Relaxed structures: I4/mcm Co2B(110) on Pnma TiSi(001)

3 cells of Co2B(110) on 2 of TiSi(001), with [1-10] along [010]; the film is strained by +4.4% and +2.1% in the plane and −3.6% along its normal. The learned potential PET-MAD placed the film on the substrate, for up to three pairs of terminations. DFT then relaxed up to 6 Å on each side of the interface, with the rest of the substrate held and the rest of the film rigid, and the same atoms of each slab alone.

The slab of Pnma TiSi(001) alone (20 Si and 20 Ti atoms), relaxed in r2SCAN+rVV10:
40
Lattice="-7.2539 0 0 -3.6269 -6.4998 0 0 0 25.6" pbc="T T F"
Si -8.162 -6.284 7.296
Si -4.535 -6.284 7.296
Ti -6.35 -4.592 7.394
Ti -2.723 -4.592 7.394
Si -8.163 -2.946 8.221
Si -4.536 -2.946 8.221
Ti -6.349 -1.117 8.456
Ti -2.722 -1.117 8.456
Ti -8.162 -5.337 9.744
Ti -4.535 -5.337 9.744
Si -6.348 -3.519 9.779
Si -2.721 -3.519 9.779
Ti -8.161 -2.097 10.903
Ti -4.534 -2.097 10.903
Si -6.348 -0.286 10.855
Si -2.721 -0.286 10.855
Ti -6.347 -4.393 12.191
Ti -2.72 -4.393 12.191
Si -8.161 -6.214 12.274
Si -4.534 -6.214 12.274
Si -8.161 -2.964 13.324
Si -4.534 -2.964 13.324
Ti -6.347 -1.146 13.412
Ti -2.72 -1.146 13.413
Ti -8.161 -5.355 14.725
Ti -4.534 -5.355 14.725
Si -6.348 -3.537 14.753
Si -2.721 -3.537 14.753
Si -6.348 -0.276 15.84
Si -2.72 -0.276 15.84
Ti -8.162 -2.095 15.872
Ti -4.535 -2.095 15.872
Ti -6.346 -4.363 17.144
Ti -2.719 -4.363 17.144
Si -8.16 -6.242 17.402
Si -4.533 -6.242 17.402
Ti -6.346 -1.365 18.24
Ti -2.719 -1.365 18.24
Si -8.159 -3.049 18.34
Si -4.532 -3.049 18.34

The strained slab of I4/mcm Co2B(110) alone (24 B and 48 Co atoms), relaxed in r2SCAN+rVV10:
72
Lattice="-7.2539 0 0 -3.6269 -6.4998 0 0 0 25.6" pbc="T T F"
Co -7.54 -6.356 6.701
Co -5.151 -6.356 6.702
Co -8.777 -4.189 6.702
Co -3.913 -4.189 6.701
Co -7.54 -2.022 6.701
Co -5.15 -2.022 6.702
Co -9.972 -6.356 7.584
Co -6.345 -4.189 7.584
Co -2.719 -2.022 7.584
B -8.159 -5.273 8.3
B -4.532 -5.272 8.3
B -8.159 -3.105 8.3
B -4.532 -3.106 8.3
B -4.532 -0.939 8.3
B -0.905 -0.94 8.3
Co -6.345 -6.356 8.856
Co -2.718 -4.189 8.856
Co -6.345 -2.022 8.856
Co -8.747 -6.356 9.979
Co -3.943 -6.355 9.978
Co -7.57 -4.188 9.978
Co -5.12 -4.19 9.979
Co -3.943 -2.022 9.978
Co -1.494 -2.023 9.979
Co -6.345 -6.355 11.158
Co -2.718 -4.188 11.158
Co -6.345 -2.022 11.158
B -8.159 -5.272 11.689
B -4.532 -5.272 11.689
B -8.159 -3.106 11.689
B -4.532 -3.106 11.689
B -4.532 -0.939 11.689
B -0.905 -0.939 11.689
Co -9.972 -6.355 12.236
Co -6.345 -4.189 12.236
Co -2.718 -2.022 12.236
Co -7.567 -6.355 13.364
Co -5.123 -6.355 13.364
Co -8.75 -4.189 13.364
Co -3.94 -4.189 13.364
Co -7.567 -2.022 13.364
Co -5.123 -2.022 13.364
Co -9.972 -6.355 14.493
Co -6.345 -4.189 14.493
Co -2.718 -2.022 14.493
B -8.159 -5.272 15.04
B -4.532 -5.272 15.04
B -8.159 -3.106 15.04
B -4.532 -3.106 15.04
B -4.532 -0.939 15.04
B -0.905 -0.939 15.04
Co -6.345 -6.355 15.586
Co -2.718 -4.189 15.586
Co -6.345 -2.022 15.586
Co -8.75 -6.355 16.715
Co -3.94 -6.355 16.715
Co -7.567 -4.189 16.715
Co -5.123 -4.189 16.715
Co -3.94 -2.022 16.715
Co -1.496 -2.022 16.715
Co -6.345 -6.355 17.844
Co -2.718 -4.189 17.844
Co -6.345 -2.022 17.844
B -8.159 -5.272 18.39
B -4.532 -5.272 18.39
B -8.159 -3.106 18.39
B -4.532 -3.106 18.39
B -4.532 -0.939 18.39
B -0.905 -0.939 18.39
Co -9.972 -6.355 18.936
Co -6.345 -4.189 18.936
Co -2.718 -2.022 18.936

The interface (24 B, 48 Co, 20 Si and 20 Ti atoms), relaxed in r2SCAN+rVV10:
112
Lattice="-7.2539 0 0 -3.6269 -6.4998 0 0 0 38.4" pbc="T T F"
Si -8.162 -6.284 6.814
Si -4.535 -6.284 6.814
Ti -6.35 -4.592 6.912
Ti -2.723 -4.592 6.912
Si -8.163 -2.946 7.738
Si -4.536 -2.946 7.738
Ti -6.349 -1.117 7.973
Ti -2.722 -1.117 7.973
Ti -8.162 -5.337 9.261
Ti -4.535 -5.337 9.261
Si -6.348 -3.519 9.296
Si -2.721 -3.519 9.296
Ti -8.161 -2.097 10.421
Ti -4.534 -2.097 10.421
Si -6.348 -0.286 10.372
Si -2.721 -0.286 10.372
Ti -6.347 -4.393 11.709
Ti -2.72 -4.393 11.709
Si -8.161 -6.214 11.792
Si -4.534 -6.214 11.792
Si -8.161 -2.964 12.842
Si -4.534 -2.964 12.842
Ti -6.351 -1.129 12.944
Ti -2.717 -1.129 12.946
Ti -8.161 -5.356 14.204
Ti -4.535 -5.34 14.202
Si -6.351 -3.532 14.318
Si -2.719 -3.533 14.318
Ti -4.536 -1.938 15.228
Si -6.422 -0.24 15.399
Si -2.649 -0.24 15.4
Ti -8.163 -2.141 15.502
Si -8.163 -6.137 16.716
Ti -6.365 -4.418 16.79
Ti -2.707 -4.418 16.787
Si -4.536 -6.256 17.061
Si -4.536 -2.988 17.329
Ti -6.13 -1.173 17.911
Ti -2.943 -1.174 17.912
Si -8.163 -3.034 18.066
Co -8.167 -5.293 18.923
Co -0.911 -0.989 19.261
Co -4.543 -3.17 19.405
B -9.97 -6.18 19.742
B -6.366 -6.18 19.745
B -6.362 -4.302 19.794
B -2.723 -4.301 19.795
B -6.365 -2.308 19.909
B -2.722 -2.309 19.913
Co -4.541 -0.926 20.246
Co -4.542 -5.35 20.367
Co -8.171 -3.243 20.385
Co -9.386 -5.364 21.511
Co -6.952 -5.364 21.513
Co -6.923 -1.012 21.456
Co -2.161 -1.012 21.454
Co -5.783 -3.218 21.587
Co -3.303 -3.219 21.59
Co -4.542 -1.02 22.634
Co -4.543 -5.362 22.667
Co -8.171 -3.202 22.718
B -9.976 -6.463 23.202
B -6.362 -6.469 23.202
B -6.378 -4.315 23.244
B -2.707 -4.32 23.244
B -6.367 -2.058 23.209
B -2.717 -2.054 23.211
Co -0.914 -1.019 23.744
Co -8.17 -5.382 23.772
Co -4.544 -3.187 23.753
Co -5.766 -5.363 24.929
Co -3.322 -5.363 24.929
Co -6.949 -3.197 24.929
Co -2.139 -3.197 24.929
Co -5.766 -1.03 24.929
Co -3.322 -1.03 24.929
Co -8.171 -5.363 26.058
Co -4.544 -3.197 26.058
Co -0.917 -1.03 26.058
B -9.984 -6.447 26.605
B -6.357 -6.447 26.605
B -6.357 -4.28 26.605
B -2.73 -4.28 26.605
B -6.357 -2.113 26.605
B -2.73 -2.113 26.605
Co -4.544 -5.363 27.151
Co -8.171 -3.197 27.151
Co -4.544 -1.03 27.151
Co -9.393 -5.363 28.28
Co -6.949 -5.363 28.28
Co -5.766 -3.197 28.28
Co -3.322 -3.197 28.28
Co -6.949 -1.03 28.28
Co -2.139 -1.03 28.28
Co -4.544 -5.363 29.409
Co -8.171 -3.197 29.409
Co -4.544 -1.03 29.409
B -9.984 -6.447 29.955
B -6.357 -6.447 29.955
B -6.357 -4.28 29.955
B -2.73 -4.28 29.955
B -6.357 -2.113 29.955
B -2.73 -2.113 29.955
Co -8.171 -5.363 30.502
Co -4.544 -3.197 30.502
Co -0.917 -1.03 30.502
Co -5.766 -5.363 31.63
Co -3.322 -5.363 31.63
Co -6.949 -3.197 31.63
Co -2.139 -3.197 31.63
Co -5.766 -1.03 31.63
Co -3.322 -1.03 31.63

The strained slab of I4/mcm Co2B(110) alone (24 B and 48 Co atoms), relaxed in r2SCAN+rVV10:
72
Lattice="-7.2539 0 0 -3.6269 -6.4998 0 0 0 25.6" pbc="T T F"
Co -8.167 -5.351 6.678
Co -4.54 -3.185 6.678
Co -0.913 -1.018 6.678
B -9.982 -6.433 7.161
B -6.355 -6.436 7.158
B -6.355 -4.267 7.161
B -2.728 -4.27 7.158
B -6.355 -2.103 7.158
B -2.728 -2.1 7.161
Co -4.541 -5.351 7.61
Co -8.168 -3.185 7.61
Co -4.541 -1.018 7.61
Co -9.4 -5.351 8.844
Co -6.935 -5.352 8.844
Co -5.773 -3.185 8.844
Co -3.308 -3.185 8.844
Co -6.935 -1.018 8.844
Co -2.146 -1.018 8.844
Co -4.54 -5.351 9.959
Co -8.167 -3.185 9.959
Co -4.54 -1.018 9.959
B -9.98 -6.434 10.538
B -6.354 -6.435 10.54
B -6.354 -4.268 10.538
B -2.727 -4.269 10.54
B -6.354 -2.102 10.54
B -2.727 -2.101 10.538
Co -8.167 -5.351 11.059
Co -4.54 -3.185 11.059
Co -0.913 -1.018 11.059
Co -5.763 -5.351 12.236
Co -3.319 -5.351 12.236
Co -6.946 -3.185 12.236
Co -2.135 -3.185 12.236
Co -5.763 -1.018 12.236
Co -3.319 -1.018 12.236
Co -8.167 -5.351 13.364
Co -4.54 -3.185 13.364
Co -0.914 -1.018 13.364
B -9.981 -6.435 13.911
B -6.354 -6.435 13.911
B -6.354 -4.268 13.911
B -2.727 -4.268 13.911
B -6.354 -2.102 13.911
B -2.727 -2.102 13.911
Co -4.54 -5.351 14.457
Co -8.167 -3.185 14.457
Co -4.54 -1.018 14.457
Co -9.389 -5.351 15.586
Co -6.946 -5.351 15.586
Co -5.763 -3.185 15.586
Co -3.319 -3.185 15.586
Co -6.946 -1.018 15.586
Co -2.135 -1.018 15.586
Co -4.54 -5.351 16.715
Co -8.167 -3.185 16.715
Co -4.54 -1.018 16.715
B -9.981 -6.435 17.261
B -6.354 -6.435 17.261
B -6.354 -4.268 17.261
B -2.727 -4.268 17.261
B -6.354 -2.102 17.261
B -2.727 -2.102 17.261
Co -8.167 -5.351 17.808
Co -4.54 -3.185 17.808
Co -0.914 -1.018 17.808
Co -5.763 -5.351 18.936
Co -3.319 -5.351 18.936
Co -6.946 -3.185 18.936
Co -2.135 -3.185 18.936
Co -5.763 -1.018 18.936
Co -3.319 -1.018 18.936
